Relaxed surfaces of Ta3V7Si6 (Cm)

Miller indices refer to the conventional cell with roughly a = 13.5 Å, b = 4.8 Å, c = 9.6 Å, beta = 135.0°. A slab's termination, or an adsorbate's site, needn't be the most stable one. Unless it was free, the lattice is the bulk crystal's, which may come from another functional.

A (11-1) slab (18 Si, 9 Ta and 21 V atoms), relaxed in r2SCAN with the first 16 atoms held:
48
Lattice="7.1821 0 0 0.808 7.1364 0 0 0 27.1286" pbc="T T F"
V 1.896 5.268 11.746
Si 5.24 2.554 12.09
V 0.138 1.068 12.373
V 2.783 2.491 12.502
Si 6.831 6.082 12.487
Ta 4.469 4.981 12.614
Si 2.315 0.051 12.848
Ta 7.303 3.644 13.228
Ta 4.628 0.608 13.9
Si 2.408 4.242 14.284
V 1.114 6.434 14.533
V 1.983 1.776 14.638
Si 6.006 5.345 14.69
V 4.652 3.197 14.775
Si 6.718 1.654 15.033
V 3.668 6.115 15.383
V 3.512 6.673 7.847
Si 0.419 0.34 7.949
Si 6.817 3.928 7.893
V 4.363 4.117 8.191
V 1.73 2.37 8.346
Ta 6.065 6.317 8.441
Si 3.973 1.493 8.504
Ta 1.71 5.058 8.942
Ta 6.274 1.995 9.502
Si 3.972 5.642 10.087
V 1.888 0.728 10.173
V 3.597 3.2 10.275
Si 7.651 6.78 10.379
V 6.253 4.632 10.508
Si 1.135 3.07 10.767
V 4.511 0.393 11.046
V 7.433 3.846 16.1
Si 3.646 1.135 16.38
V 6.531 6.764 16.636
Si 5.17 4.638 16.788
V 1.168 1.076 16.859
Ta 2.861 3.546 16.941
Si 1.578 5.8 16.995
Ta 5.661 2.252 17.657
Ta 3.838 6.324 18.191
V 6.738 5.091 18.577
Si 0.781 2.777 18.66
V 0.401 0.145 18.919
V 3.06 1.83 18.89
Si 5.154 0.225 19.214
Si 4.376 3.946 19.208
V 2.01 4.775 19.288

A (110) slab (18 Si, 9 Ta and 21 V atoms), relaxed in r2SCAN with the first 18 atoms held:
48
Lattice="7.1821 0 0 -0.8007 7.1372 0 0 0 27.1495" pbc="T T F"
V 0.138 2.718 11.108
V 4.652 5.864 11.746
Si 2.315 2.191 12.1
V 0.287 7.133 12.376
Si 6.023 1.092 12.478
V 1.983 4.647 12.491
Ta 4.628 3.27 12.606
Si -0.464 4.787 12.88
Ta 3.661 0.289 13.241
V 0.306 2.605 13.899
Si 3.631 5.173 14.285
Ta 5.694 6.728 14.537
Si 5.198 1.829 14.68
V 1.174 5.37 14.651
V 2.86 2.861 14.77
Si 1.6 0.705 15.02
V 5.711 4.157 15.404
V 3.844 0.165 16.041
V 6.222 4.388 7.796
Si 3.761 0.792 8.041
Si -0.35 6.799 7.961
V 3.752 3.28 8.169
V 1.822 5.623 8.276
Ta 6.114 1.806 8.398
Si 1.127 3.272 8.537
Ta 4.452 5.994 8.936
V 1.839 1.134 9.571
Si 5.22 3.773 10.056
Ta 0.115 5.319 10.219
V 2.771 3.924 10.279
Si 6.796 0.372 10.368
V 4.487 1.451 10.511
Si 2.408 6.408 10.734
Si 0.734 3.61 16.373
V 6.659 1.425 16.633
Si 4.398 2.538 16.786
Ta 3.035 4.69 16.938
V 0.405 6.084 16.866
Si 5.147 6.209 17.078
Ta 2.095 1.713 17.647
V 5.855 4.055 18.137
Ta 4.982 1.023 18.72
Si 2.061 6.612 18.697
V 1.304 4.308 18.859
V -0.577 6.794 18.941
Si 0.03 2.16 19.144
Si 3.584 3.238 19.19
V 4.254 5.567 19.335

A (311) slab (30 Si, 15 Ta and 35 V atoms), relaxed in r2SCAN with the first 24 atoms held:
80
Lattice="9.8893 0 0 -1.1292 10.6534 0 0 0 24.6008" pbc="T T F"
Si 4.7 10.511 10.626
Si 2.619 1.854 10.747
V 2.071 7.237 10.739
Ta 8.481 0.537 10.881
Ta 8.409 4.569 11.63
Si 4.417 3.157 11.819
V 3.813 8.5 11.778
Si 1.142 5.254 11.927
V 1.077 0.55 12.225
V 6.624 2.052 12.153
Ta 6.336 6.925 12.242
Si 1.433 9.155 12.224
Si 7.971 9.139 12.336
V 4.192 0.685 12.366
V -0.464 7.094 12.384
V 3.895 5.555 12.472
Si 9.334 2.399 12.716
Si 6.125 4.395 12.837
V 5.576 9.777 12.829
Ta 2.097 3.077 12.971
Ta 2.024 7.109 13.72
V 8.447 0.387 13.868
Si 7.922 5.697 13.909
Si 4.647 7.794 14.017
Si 4.233 0.396 7.642
Si 6.194 8.576 7.581
Ta 0.65 10.293 7.641
V 6.708 3.439 7.753
Ta 9.311 1.977 8.137
Si 4.434 4.235 8.052
Si 0.928 4.143 8.175
V 8.559 7.661 8.202
V 2.754 6.103 8.262
Si 7.938 10.036 8.338
V 6.782 0.406 8.378
V 2.399 2.087 8.357
V 5.988 6.223 8.359
Si 1.222 8.019 8.546
V 8.325 4.641 8.679
Ta 3.86 8.676 8.7
Ta 4.934 2.069 9.518
V 0.277 6.005 9.664
Si 0.885 0.622 9.752
Si 7.53 2.679 9.889
V 1.984 10.189 9.984
Ta 2.838 4.389 10.127
V 6.413 8.725 10.14
Si 7.803 6.606 10.168
Si 4.455 6.661 10.247
V -0.533 8.813 10.235
V 5.93 4.599 10.285
V 0.367 2.988 10.414
V 0.27 4.622 14.215
Si 6.029 0.973 14.337
V 4.585 3.045 14.323
Si 2.772 1.04 14.401
Ta -0.002 9.447 14.354
V 7.684 3.219 14.49
V 2.987 9.589 14.473
V 7.399 8.068 14.636
Si 2.973 4.959 14.73
V 0.369 1.634 14.949
Si -0.258 6.926 14.91
Ta 5.573 5.578 15.053
V 2.214 2.988 15.922
Ta 5.52 9.642 15.917
Si 8.137 10.341 16.146
V 7.799 1.673 16.232
V 3.701 7.17 16.222
V 8.075 5.474 16.272
V 1.232 5.621 16.338
Si 1.423 8.182 16.327
Ta 4.561 1.407 16.43
Si -0.259 3.526 16.424
V 2.048 0.023 16.461
Si 6.142 3.506 16.533
V 3.817 4.247 16.872
Ta 8.665 8.015 16.948
Si 6.241 7.235 16.952
Si 3.192 9.589 17.071

A (51-2) slab (30 Si, 15 Ta and 35 V atoms), relaxed in r2SCAN with the first 30 atoms held:
80
Lattice="7.1821 0 0 3.1637 13.1942 0 0 0 25.6574" pbc="T T F"
Ta 6.237 0.76 10.918
V 4.652 6.058 10.899
Si 5.24 3.298 10.953
Ta 2.86 8.217 11.018
V 2.783 3.686 11.103
Si 4.397 10.323 11.107
Si 7.087 12.807 11.237
Si 7.981 9.691 12.097
Si 3.613 12.218 12.239
V 1.915 1.098 12.333
V 1.983 5.619 12.258
V 7.32 3.255 12.464
Si 6.718 5.979 12.462
Ta 5.694 8.531 12.455
V 4.469 1.859 12.827
V 5.86 11.32 12.876
Ta 4.628 4.649 13.241
V 3.043 9.947 13.223
Si 3.631 7.187 13.277
Ta 8.433 12.106 13.341
Si 6.806 1.018 13.431
V 8.356 7.575 13.426
Si 2.315 3.501 13.56
Si 3.209 0.386 14.421
Si 6.023 2.913 14.563
V 7.557 9.508 14.581
V 7.488 4.987 14.657
V 5.711 7.144 14.788
Si 5.109 9.868 14.786
Ta 4.085 12.419 14.779
Si 6.924 4.356 7.479
Si 3.91 2.138 7.56
V 8.354 10.988 7.741
Si 5.953 11.427 7.8
Ta 1.831 0.735 7.946
V 6.463 8.949 7.999
V 8.287 6.506 8.069
Si 5.914 6.478 8.326
V 1.906 3.524 8.357
V 3.612 7.315 8.456
V 6.246 2.17 8.601
Ta 3.833 10.225 8.648
Si 9.939 12.729 8.555
Ta 4.458 4.368 8.726
Si 8.802 8.869 8.665
V 7.54 13.057 8.76
Si 2.441 5.706 9.833
Si 5.216 8.332 9.919
V 3.548 1.72 10.004
V 6.714 10.371 10.004
Ta 7.239 4.72 10.102
V 4.876 12.581 10.09
Si 1.103 2.126 10.166
V 7.462 7.415 10.462
V 9.27 11.179 10.508
V 1.076 2.008 15.199
V 2.87 5.751 15.189
V 5.478 0.63 15.606
Ta 3.101 8.472 15.612
Si 9.243 11.036 15.592
Ta 3.635 2.815 15.659
V 6.791 11.484 15.683
Si 5.204 4.909 15.767
Si 7.924 7.429 15.854
V 2.807 0.142 16.944
Si 1.539 4.345 16.852
V 5.923 8.842 16.879
Ta 6.485 2.977 17.058
V 4.124 11.027 17.072
Si 0.4 0.465 17.16
Si 4.499 6.806 17.235
V 6.774 5.892 17.292
V 8.396 9.579 17.341
V 3.872 4.375 17.736
Ta 8.484 12.466 17.76
V 1.961 2.273 17.923
Ta 2.081 6.753 17.888
Si 4.368 1.799 18.007
Si 6.43 10.973 18.09
Si 3.51 8.928 18.218

A (51-1) slab (30 Si, 15 Ta and 35 V atoms), relaxed in r2SCAN with the first 24 atoms held:
80
Lattice="9.8894 0 0 1.1293 10.6534 0 0 0 24.5499" pbc="T T F"
Si 4.086 4.215 10.561
V 6.702 0.876 10.698
Si 7.268 6.257 10.721
V 1.377 4.805 10.83
V 1.495 8.858 11.63
V 4.939 2.154 11.749
Si 5.56 7.495 11.739
Si 8.652 9.457 11.847
Ta 3.246 6.344 12.092
V 2.437 0.561 12.238
Ta 8.809 4.815 12.224
Ta 9.203 0.734 12.319
Si 7.31 2.696 12.287
Si 0.831 2.841 12.302
V 5.715 5.025 12.309
V 6.025 9.894 12.439
Si 10.47 6.755 12.651
V 3.196 3.417 12.788
Si 3.763 8.798 12.811
V 7.761 7.345 12.92
V 6.75 0.745 13.72
V 1.434 4.695 13.839
Si 2.055 10.036 13.829
Si 4.018 1.344 13.937
Si 2.657 2.337 7.426
V 8.064 3.928 7.673
Si 5.587 4.637 7.697
V 3.136 7.273 7.692
Ta 0.257 1.234 8.017
Si 5.376 8.382 8.003
Si 9.108 8.441 8.093
Si 0.809 3.778 8.214
V 10.538 6.324 8.188
Ta 7.374 6.534 8.222
Ta 7.125 10.285 8.202
V 2.786 0.02 8.264
V 3.121 4.815 8.398
Si 7.527 1.695 8.475
V 4.871 2.254 8.685
V 1.619 8.921 8.658
Si 9.062 4.999 9.613
V 4.983 6.357 9.582
V 9.612 10.288 9.632
Si 2.229 6.91 9.873
Ta 6.754 3.836 9.966
Ta 2.363 2.347 10.062
V 7.033 8.679 10.098
Si 0.948 0.171 10.211
Si 4.322 0.337 10.214
V 9.302 2.514 10.184
Ta 3.935 8.848 10.218
V 9.533 7.344 10.388
Ta 9.623 8.866 14.154
Ta 5.303 7.35 14.313
V 8.745 3.089 14.381
Si 3.823 5.192 14.394
Si 7.188 5.39 14.351
V 2.246 7.566 14.436
Ta 5.762 3.211 14.476
V 1.345 1.75 14.59
Si 6.941 9.346 14.629
Si 8.991 0.622 14.931
V 9.554 5.934 14.917
V 4.281 9.866 14.998
V 7.645 7.336 15.847
V 3.213 3.274 15.859
Si 0.62 3.892 16.04
Ta 5.024 0.829 16.248
Si 7.4 1.87 16.333
V 5.389 5.615 16.3
Ta 1.875 9.667 16.32
V 7.922 4.296 16.368
Ta 2.115 5.962 16.355
V 8.567 9.94 16.362
Si 3.875 7.835 16.541
Si 10.015 7.762 16.566
Si 2.463 0.964 16.781
V 10.013 1.696 16.796
V 6.161 8.78 16.84
Si 5.514 3.315 17.114

A (51-3) slab (30 Si, 15 Ta and 35 V atoms), relaxed in r2SCAN with the first 30 atoms held:
80
Lattice="7.1821 0 0 -3.1564 13.192 0 0 0 25.6923" pbc="T T F"
Si 5.24 0.104 10.83
Ta 1.472 10.64 10.936
V 6.26 2.732 10.962
V -0.297 8.438 10.999
Si 1.257 6.41 11.104
V -0.373 12.98 11.101
Si 4.017 3.844 11.27
Si 4.732 7.015 12.098
V 1.896 2.387 12.336
Si 0.432 4.417 12.296
V -1.173 11.047 12.256
Ta 0.121 0.19 12.403
V 2.554 8.096 12.4
Si 3.562 10.696 12.476
Ta 4.469 1.605 12.808
V 2.723 5.346 12.887
Si 0.474 9.407 13.154
V 5.277 4.55 13.323
Ta -0.137 6.752 13.26
V 1.495 12.035 13.286
Si -0.351 2.522 13.428
V -1.982 9.091 13.425
Si -0.748 13.148 13.594
Si 3.123 3.126 14.422
Si 6.006 0.528 14.62
V 4.4 7.158 14.58
V 0.946 4.208 14.724
Ta 2.537 9.494 14.727
V 4.313 11.691 14.66
Si 1.953 6.808 14.8
Si 3.781 12.298 7.544
Si 3.882 1.265 7.575
Si 2.699 5.224 7.806
V 5.112 5.757 7.77
Ta 3.19 7.812 7.839
V -2.109 10.141 7.924
V 1.871 2.58 7.982
Si -0.359 4.003 8.328
Ta 0.472 9.347 8.264
V -1.221 13.133 8.415
Si 2.801 10.334 8.533
Ta 6.292 1.384 8.579
V 4.373 3.634 8.723
V 0.709 6.529 8.706
V 1.269 12.296 8.741
Si -1.57 7.8 8.893
Si -0.824 10.947 9.786
V 3.556 1.755 9.989
V 3.501 6.301 10.012
Si 2.019 8.32 9.982
Ta 1.68 4.06 10.051
V 4.103 11.922 10.103
Si 1.105 1.379 10.195
Ta -1.107 5.497 10.45
V 4.287 9.275 10.513
V 1.089 1.464 15.214
Ta -0.311 10.862 15.226
Si -1.106 5.536 15.477
Ta 5.471 2.872 15.595
V -0.02 8.188 15.621
V 3.671 0.658 15.651
V 3.617 5.194 15.693
Si 2.043 11.846 15.724
Si 4.849 9.13 15.906
V 2.824 3.304 16.938
V 2.758 7.783 16.912
Si -1.632 12.424 16.944
V 6.565 0.505 16.952
Ta 0.919 5.585 17.087
V 3.7 10.843 17.105
Si 0.391 2.977 17.182
Si 1.408 9.859 17.29
Ta 5.337 7.002 17.412
V 5.307 4.24 17.724
V -0.977 9.999 17.729
Ta 0.787 12.361 17.813
Si 4.505 1.713 17.871
V 2.068 1.283 17.963
Si 3.3 5.611 18.135
Si 0.433 7.884 18.196

A (11-3) slab (30 Si, 15 Ta and 35 V atoms), relaxed in r2SCAN with the first 30 atoms held:
80
Lattice="7.182 0 0 3.1563 13.192 0 0 0 25.5888" pbc="T T F"
Ta 6.253 0.758 10.887
Si 5.287 3.337 10.875
V 4.639 6.045 10.867
V 2.789 3.676 11.049
Ta 2.826 8.21 10.961
Si 4.37 10.286 11.107
Si 7.084 12.821 11.167
Si 7.965 9.657 12.098
V 1.98 5.632 12.218
Si 3.587 12.18 12.239
Ta 1.925 1.102 12.287
V 7.289 3.262 12.387
Si 6.685 6.002 12.356
V 5.711 8.55 12.39
V 4.501 1.875 12.776
V 5.842 11.309 12.836
Ta 4.644 4.646 13.211
Si 3.678 7.225 13.199
V 3.031 9.934 13.191
Ta 8.4 12.099 13.285
Si 6.787 0.982 13.431
V 8.362 7.565 13.373
Si 2.319 3.517 13.491
Si 3.2 0.353 14.422
V 7.553 9.52 14.542
Si 6.003 2.877 14.563
Ta 7.499 4.99 14.611
V 5.681 7.15 14.711
Si 5.076 9.89 14.68
V 4.102 12.438 14.714
Si 3.811 2.098 7.526
Si 6.811 4.259 7.49
V 8.332 10.966 7.684
Si 5.911 11.421 7.68
Ta 8.324 6.361 7.769
V 6.411 8.836 7.889
V 1.841 0.71 8.062
V 1.84 3.549 8.294
Si 5.902 6.416 8.368
V 3.614 7.286 8.398
Si 9.946 12.718 8.491
V 6.202 2.111 8.562
Si 8.782 8.821 8.569
Ta 3.835 10.183 8.619
Ta 4.385 4.355 8.666
V 7.517 13.037 8.692
Si 2.371 5.722 9.82
Si 5.205 8.285 9.922
V 3.535 1.724 9.952
V 7.242 4.736 10.04
Ta 6.743 10.377 9.965
V 4.849 12.57 10.019
Si 1.05 2.195 10.081
V 7.457 7.362 10.408
V 9.289 11.178 10.489
V 1.051 1.996 15.149
V 2.875 5.782 15.172
Si 9.287 11.091 15.5
V 5.48 0.625 15.57
Ta 3.6 2.815 15.61
Ta 3.104 8.478 15.579
V 6.79 11.468 15.651
Si 5.159 4.878 15.762
Si 7.915 7.459 15.781
V 2.832 0.169 16.898
V 6.547 2.952 16.917
Ta 5.912 8.839 16.912
Si 0.414 0.455 17.028
Si 1.498 4.325 17.001
V 4.134 11.103 16.961
V 6.748 5.896 17.209
Si 4.452 6.752 17.298
V 8.451 9.679 17.296
V 3.853 4.339 17.711
Ta 8.515 12.482 17.728
Ta 2.017 6.805 17.823
Si 4.483 1.825 17.888
V 2.011 2.208 17.9
Si 6.444 11.07 18.092
Si 3.489 8.975 18.192

A (51-4) slab (30 Si, 15 Ta and 35 V atoms), relaxed in r2SCAN with the first 24 atoms held:
80
Lattice="9.8894 0 0 -1.124 10.649 0 0 0 24.5887" pbc="T T F"
Si 4.018 0.158 10.551
V 6.702 3.426 10.716
Si 6.186 8.75 10.738
V 0.267 10.142 10.866
Ta 0.366 6.086 11.632
V 4.939 2.149 11.767
Si 4.388 7.448 11.81
Si 7.591 5.458 11.927
V 2.121 8.595 12.096
Si 7.31 1.517 12.196
Ta 2.424 3.711 12.196
V 7.697 10.085 12.201
Si 0.831 1.474 12.335
V 9.22 3.587 12.386
Ta 4.574 9.973 12.355
V 4.882 5.08 12.454
Si -0.611 8.267 12.642
V 3.196 0.886 12.807
Si 2.681 6.21 12.829
V 6.651 7.602 12.957
Ta 6.751 3.546 13.722
Si 0.883 4.908 13.901
V 0.31 10.258 13.858
Si 4.086 2.918 14.018
Si 2.686 1.967 7.544
Ta 8.129 0.343 7.624
V 2.067 7.346 7.723
Si 4.511 10.328 7.68
Si 4.376 6.526 7.965
V 0.299 3.027 8.088
Si 7.843 6.502 8.147
Ta -0.545 8.667 8.078
Ta 2.805 4.44 8.164
V 5.94 4.5 8.246
Si 0.855 0.604 8.281
V 6.36 8.559 8.333
V 1.987 10.208 8.365
Si 7.497 2.644 8.479
V 0.458 6.051 8.648
V 4.908 2.036 8.762
Ta 3.848 8.593 9.539
V 8.475 4.653 9.649
Si 7.927 9.974 9.734
V 6.774 0.45 9.935
Si 1.193 8.046 9.885
V 2.342 1.907 10.1
Si 0.98 4.084 10.108
Ta 5.916 6.242 10.08
Ta 9.279 1.839 10.233
Si 4.295 3.976 10.227
V 2.825 6.102 10.271
V 8.406 7.631 10.388
V 8.484 6.067 14.167
Ta 8.76 1.206 14.322
V 4.195 7.569 14.308
Si 2.705 9.677 14.329
Si 6.064 9.569 14.404
V 5.77 1.084 14.498
Ta 1.078 7.434 14.466
V 1.363 2.581 14.616
Si 5.787 5.708 14.648
Si 9.037 3.727 14.916
V 8.424 9.025 14.93
V 3.18 5.128 15.009
Ta 3.248 1.023 15.915
V 6.532 7.645 15.905
Si 0.617 0.383 16.123
V 5.066 3.525 16.188
Si 7.364 2.425 16.308
V 0.737 5.161 16.252
V 1.001 9.11 16.334
Si 9.037 7.164 16.427
Ta 4.225 9.255 16.385
Ta 7.483 5.05 16.465
Si 2.655 7.136 16.541
V 6.731 10.609 16.463
V 0.202 2.677 16.8
Si 2.551 3.469 16.803
V 4.891 6.181 16.831
Si 5.577 1.063 17.085

A (112) slab (30 Si, 15 Ta and 35 V atoms), relaxed in r2SCAN with the first 30 atoms held:
80
Lattice="7.182 0 0 -3.1636 13.1942 0 0 0 25.6143" pbc="T T F"
Si 2.72 5.324 10.791
V 1.716 2.706 10.895
V 3.355 7.975 10.887
V -2.086 10.164 10.992
V 5.198 5.62 11.052
Si 3.624 12.172 11.074
Si 3.928 1.613 11.193
Si 0.036 11.597 12.097
V -1.175 7.576 12.22
Si 0.43 0.971 12.265
V 6.11 3.02 12.301
Ta 0.68 5.213 12.39
Si 1.323 7.89 12.437
V 2.284 10.503 12.371
Ta 5.243 0.089 12.832
Ta 3.534 3.817 12.75
Si 4.329 9.212 13.115
V 3.325 6.594 13.219
V -2.218 11.864 13.211
V 2.686 0.858 13.315
Si 1.214 2.866 13.397
V -0.376 9.509 13.375
Si 5.537 5.501 13.517
Si 4.809 2.291 14.421
V 0.434 11.465 14.544
Si 2.039 4.86 14.589
V 0.537 6.908 14.624
V -0.126 1.198 14.695
Ta 2.289 9.101 14.714
Si 2.931 11.779 14.761
Si 1.222 6.244 7.511
Si 3.995 4.126 7.551
V -0.363 12.942 7.713
Si 5.236 0.187 7.781
Ta 1.622 10.796 7.838
V 6.054 2.773 7.935
V -0.249 8.38 7.854
Ta -1.123 5.547 8.24
Ta 4.369 9.203 8.212
Si 1.139 1.549 8.388
Si 2.037 8.27 8.508
V 3.575 1.808 8.687
V 1.703 4.081 8.657
V 3.528 6.334 8.749
Si -0.863 10.839 8.684
V 4.086 12.094 8.663
Si -1.575 7.685 9.802
V 4.418 3.674 9.943
Ta 6.275 1.326 10.04
Si 2.865 10.247 9.953
V 1.339 12.266 10
Si -0.297 4.03 10.124
V 0.721 6.656 10.051
Ta -1.24 13.107 10.372
Ta 0.485 9.385 10.462
Ta 5.126 7.719 15.134
Ta -0.319 3.983 15.173
Si -1.279 13.049 15.416
V -2.292 10.449 15.527
V 2.515 2.535 15.567
V 4.293 4.794 15.624
V 4.366 0.218 15.655
Si 2.779 6.767 15.699
Si -0.029 9.438 15.827
V 5.199 2.126 16.902
V 1.493 4.956 16.945
Si -0.723 6.215 16.899
V 2.097 10.802 16.882
Si 3.57 8.751 17.148
Ta 3.927 13.028 17.072
Si 0.478 2.439 17.169
Ta 1.209 7.856 17.348
Ta -0.478 11.586 17.343
V 2.707 1.242 17.551
V 4.077 6.209 17.624
V -1.316 8.646 17.732
Si 3.512 3.73 17.776
V 5.94 4.156 17.916
Si 4.431 10.733 18.137
Si 1.526 13.015 18.089

A (31-4) slab (30 Si, 15 Ta and 35 V atoms), relaxed in r2SCAN with the first 24 atoms held:
80
Lattice="9.8893 0 0 1.1239 10.649 0 0 0 24.5488" pbc="T T F"
Si 8.708 3.681 10.595
V 1.437 0.397 10.7
V 5.998 4.299 10.826
Si 1.993 5.717 10.75
V 6.148 8.392 11.632
V 9.584 1.66 11.739
Si 10.175 6.954 11.769
Si 3.395 8.985 11.823
Ta 7.855 5.84 12.069
V 7.049 0.073 12.196
Si 5.442 2.373 12.233
V 3.566 4.354 12.209
Ta 3.96 0.245 12.334
Si 2.09 2.266 12.27
V 10.34 4.518 12.314
Ta 10.662 9.408 12.438
Si 5.203 6.221 12.685
V 7.821 2.937 12.791
Si 8.378 8.257 12.841
V 2.493 6.839 12.917
V 1.519 0.283 13.722
V 6.079 4.2 13.83
Si 8.655 0.876 13.914
Si 6.67 9.494 13.86
Si 7.258 1.748 7.53
Si 0.437 4.117 7.594
V 2.864 3.404 7.675
V 7.827 7.039 7.675
Ta 4.837 0.708 8.008
Si 10.092 7.93 8.027
Si 3.844 7.993 8.021
V 5.26 5.777 8.139
Si 5.416 3.227 8.241
Ta 2.19 5.999 8.241
V 8.533 10.052 8.22
Ta 7.81 4.235 8.29
V 1.887 9.764 8.346
Si 2.218 1.162 8.446
V 9.494 1.759 8.68
V 6.247 8.431 8.671
V 9.637 5.862 9.541
V 4.354 9.803 9.63
Si 3.797 4.433 9.656
Si 6.926 6.377 9.787
Ta 1.46 3.324 9.933
V 6.977 1.888 10.094
V 1.773 8.193 10.072
V 4.033 1.978 10.165
Ta 8.588 8.356 10.24
Si 6.747 10.379 10.193
Si 10.021 10.548 10.155
Ta 4.291 6.859 10.384
Ta 4.348 8.388 14.127
V 3.484 2.622 14.325
Si 1.935 4.904 14.293
V 9.99 6.881 14.307
Si 8.487 4.77 14.367
Ta 0.509 2.738 14.473
V 6.855 7.045 14.459
Ta 6.036 1.271 14.568
Si 1.686 8.832 14.715
Si 3.711 0.151 14.929
V 4.299 5.453 14.919
V 8.902 9.351 15.018
V 2.425 6.82 15.846
V 7.887 2.835 15.856
Si 5.235 3.358 16.058
Ta 9.618 0.345 16.233
V 10.042 5.234 16.245
V 6.442 9.32 16.224
Si 2.111 1.377 16.343
Ta 6.747 5.404 16.362
Si 8.471 7.321 16.41
V 3.349 9.464 16.376
Ta 2.639 3.913 16.509
Si 4.878 7.338 16.482
V 10.726 8.123 16.829
Si 7.076 0.382 16.892
V 4.69 1.11 16.879
Si 10.111 2.871 17.111

A (30-2) slab (30 Si, 15 Ta and 35 V atoms), relaxed in r2SCAN with the first 24 atoms held:
80
Lattice="4.8072 0 0 0 21.3984 0 0 0 24.7611" pbc="T T F"
V 0 12.75 10.545
Ta 0 1.578 10.764
Ta 0 19.785 10.831
Si 2.404 6.363 10.889
Si 0 8.636 11.731
Ta 2.404 13.38 11.889
V 2.404 16.589 11.86
V 2.404 2.218 12.105
V 0 6.119 12.349
Si 1.232 0.031 12.438
Si 3.575 0.031 12.438
Si 0 3.596 12.388
V 1.209 10.695 12.408
V 3.598 10.695 12.408
Si 0 17.744 12.435
V 0 15.295 12.477
V 2.404 19.17 12.686
Ta 2.404 7.999 12.905
Ta 2.404 4.807 12.972
Si 0 12.783 13.03
Si 2.404 15.057 13.872
V 0 1.611 14.001
Ta 0 19.801 14.029
V 0 8.638 14.246
Si 0 17.138 7.478
Ta 2.404 0.6 7.769
V 2.404 3.813 7.793
Si 1.24 8.532 8.027
Si 3.567 8.532 8.027
Si 0 12.181 8.01
Si 0 4.959 8.051
V 2.404 10.693 8.08
V 0 14.733 8.192
V 1.239 19.199 8.283
V 3.568 19.199 8.283
V 0 2.524 8.409
V 2.404 6.24 8.469
Ta 2.404 16.541 8.528
Si 0 21.351 8.519
Ta 2.404 13.325 8.727
Si 2.404 2.238 9.64
V 0 10.136 9.614
Ta 0 7.003 9.699
V 0 17.197 10.017
V 2.404 21.101 10.169
V 1.183 4.292 10.263
V 3.625 4.292 10.263
V 2.404 8.876 10.31
Si 1.182 15.015 10.297
Si 3.625 15.015 10.297
Si 2.404 18.51 10.325
Si 2.404 11.331 10.351
Si 2.404 2.798 14.498
Si 2.404 10.038 14.458
V 2.404 12.55 14.497
V 1.186 17.097 14.548
V 3.622 17.097 14.548
Si 1.181 6.428 14.582
Si 3.626 6.428 14.582
V 2.404 0.298 14.669
V 0 4.163 14.788
Ta 0 14.383 15.099
Si 2.404 19.164 15.127
Ta 0 11.238 15.216
V 2.404 8.102 16.014
Si 0 0.047 16.243
Ta 2.404 4.807 16.257
V 2.404 15.132 16.314
V 0 18.891 16.39
V 1.232 2.182 16.53
V 3.576 2.182 16.53
V 0 6.676 16.651
V 2.404 10.624 16.748
Si 0 9.141 16.822
Si 1.256 12.886 16.823
Si 3.551 12.886 16.823
Si 0 16.429 16.757
Ta 2.404 20.731 17.058
Ta 2.404 17.688 17.173
Si 0 4.251 17.332

A (011) slab (36 Si, 18 Ta and 42 V atoms), relaxed in r2SCAN with the first 35 atoms held:
96
Lattice="10.7082 0 0 2.1581 10.4935 0 0 0 26.1032" pbc="T T F"
Si 10.393 6.986 10.815
V 5.803 7.309 11.381
Ta 4.076 9.403 11.369
Si 9.33 3.257 11.505
Ta 4.695 2.558 11.587
V 9.895 9.321 11.588
V 11.248 4.81 11.774
Si 5.92 4.853 11.78
V 6.966 10.051 11.786
Si 12.326 10.077 11.83
V 0.65 1.824 11.979
V 8.326 5.516 11.966
Si 6.771 1.068 12.061
Ta 3.429 5.435 12.181
V 1.717 7.565 12.194
Si 7.777 7.868 12.719
Si 2.881 0.86 12.774
V 8.999 1.183 13.34
Ta 7.272 3.277 13.329
V 2.383 3.195 13.548
Ta 10.049 6.926 13.547
Si 3.976 7.625 13.464
V 10.162 3.925 13.746
V 5.894 9.177 13.734
Si 11.274 9.221 13.739
Si 4.814 3.951 13.789
V 6.004 6.192 13.938
V 2.972 9.883 13.925
Si 1.417 5.435 14.021
Ta 8.783 9.802 14.14
V 4.913 1.439 14.153
Si 10.973 1.743 14.678
Si 8.235 5.227 14.734
V 3.645 5.551 15.3
Ta 1.918 7.644 15.288
Ta 4.019 0.553 7.599
Si 1.54 1.327 7.643
Si 11.547 4.991 7.638
Si 8.109 6.546 7.608
V 6.848 1.229 7.828
V 7.851 9.007 7.751
V 9.82 0.463 7.923
Ta 6.667 4.28 7.856
V 2.732 6.711 7.904
Si 8.81 2.758 8.073
V 10.477 7.18 8.194
V 2.694 3.497 8.276
Ta 5.644 7.18 8.262
V 3.947 9.369 8.371
Si 9.947 9.582 8.821
Si 4.978 2.577 8.885
V 11.172 2.938 9.307
Ta 9.416 5.016 9.325
V 4.6 4.968 9.622
Ta 12.267 8.69 9.579
Si 6.127 9.336 9.612
V 5.904 0.434 9.796
Si 0.619 0.524 9.803
V 1.704 5.737 9.804
V 2.998 1.16 9.944
Si 7.007 5.75 9.864
V 8.178 7.944 9.968
Si 3.644 7.213 10.118
Ta 8.797 1.063 10.203
V 7.063 3.23 10.192
Si 2.369 3.487 10.817
Ta 2.529 0.792 15.518
Si 7.11 1.481 15.48
V 7.713 7.583 15.528
V 9.019 3.001 15.685
Si 3.738 3.059 15.718
V 4.793 8.323 15.711
V 9.187 0.079 15.829
Si 10.136 8.262 15.776
V 6.165 3.783 15.877
Si 6.8 9.849 15.969
Ta 1.275 3.688 16.165
V 10.262 5.787 16.198
Si 5.689 6.179 16.508
Si 2.86 9.63 16.645
V 9.061 9.882 17.215
Ta 5.032 1.526 17.312
V 10.849 1.488 17.376
Si 1.918 5.939 17.4
Ta 7.853 5.167 17.497
V 4.025 4.537 17.611
V 7.975 2.131 17.74
V 3.833 7.499 17.658
V 11.639 8.263 17.677
Si 9.939 3.737 17.836
Si 2.567 2.182 17.906
Si 9.177 7.408 17.865
Ta 6.661 8.098 17.909
V 4.943 10.128 17.851
Si 8.991 0.05 18.368
Si 6.114 3.511 18.483
